Relaxed surfaces of NiAu2In6 (P-3m1)

Miller indices refer to the conventional cell with roughly a = 4.5 Å, c = 11.1 Å. A slab's termination, or an adsorbate's site, needn't be the most stable one. Unless it was free, the lattice is the bulk crystal's, which may come from another functional.

A (0001) slab (2 Au, 6 In and 1 Ni atoms), relaxed in r2SCAN:
9
Lattice="4.5283 0 0 -2.2641 3.9216 0 0 0 23.7036" pbc="T T F"
In 0 2.614 7.019
Au 2.264 1.307 8.111
In 0 0 9.256
In 2.264 1.307 11.083
Ni 0 0 11.852
In 0 2.614 12.62
In 0 0 14.448
Au 0 2.614 15.593
In 2.264 1.307 16.685

A (0001) slab with CO2H added as an adsorbate (6 Au, 1 C, 1 H, 18 In, 3 Ni and 2 O atoms), relaxed in r2SCAN with the first 15 atoms held:
31
Lattice="0 7.8432 0 -6.7924 3.9216 0 0 0 23.7036" pbc="T T F"
In -4.528 2.614 5.769
In 0 2.614 5.769
In -2.264 6.536 5.769
Au -2.264 1.307 6.861
Au -4.528 5.229 6.861
Au 0 5.229 6.861
In 0 0 8.006
In -2.264 3.922 8.006
In -4.528 7.843 8.006
In -2.264 1.307 9.833
In -4.528 5.229 9.833
In 0 5.229 9.833
Ni 0 0 10.602
Ni -2.264 3.922 10.602
Ni -4.528 7.843 10.602
In -4.528 2.616 11.347
In -2.265 6.537 11.337
In 0 2.608 11.356
In -2.251 3.92 13.193
In -4.55 7.851 13.192
In -6.789 11.761 13.199
Au -2.307 6.545 14.241
Au -4.487 2.62 14.278
Au -0.002 2.595 14.304
In -0.007 5.239 15.226
In -4.542 5.218 15.426
In -2.233 9.111 15.448
C -0.06 5.807 17.397
O -0.377 6.895 17.809
O -6.488 8.727 18.233
H -6.543 9.079 19.141

A (0001) slab with CO2H added as an adsorbate (6 Au, 1 C, 1 H, 18 In, 3 Ni and 2 O atoms), relaxed in r2SCAN with the first 15 atoms held:
31
Lattice="0 7.8432 0 -6.7924 3.9216 0 0 0 23.7036" pbc="T T F"
In -4.528 2.614 5.769
In 0 2.614 5.769
In -2.264 6.536 5.769
Au -2.264 1.307 6.861
Au -4.528 5.229 6.861
Au 0 5.229 6.861
In 0 0 8.006
In -2.264 3.922 8.006
In -4.528 7.843 8.006
In -2.264 1.307 9.833
In -4.528 5.229 9.833
In 0 5.229 9.833
Ni 0 0 10.602
Ni -2.264 3.922 10.602
Ni -4.528 7.843 10.602
In -0.004 2.617 11.281
In -2.255 6.534 11.374
In -4.521 10.45 11.373
In -2.325 3.957 13.199
In -4.479 7.822 13.184
In -6.749 11.733 13.183
Au -6.725 6.497 14.117
Au -2.26 6.587 14.384
Au -4.568 10.429 14.383
In -2.195 1.447 15.299
In -0.083 5.102 15.294
In -4.51 5.218 15.478
O -1.701 2.299 17.304
O -0.553 4.263 17.303
C -1.095 3.262 17.836
H -1.034 3.228 18.938
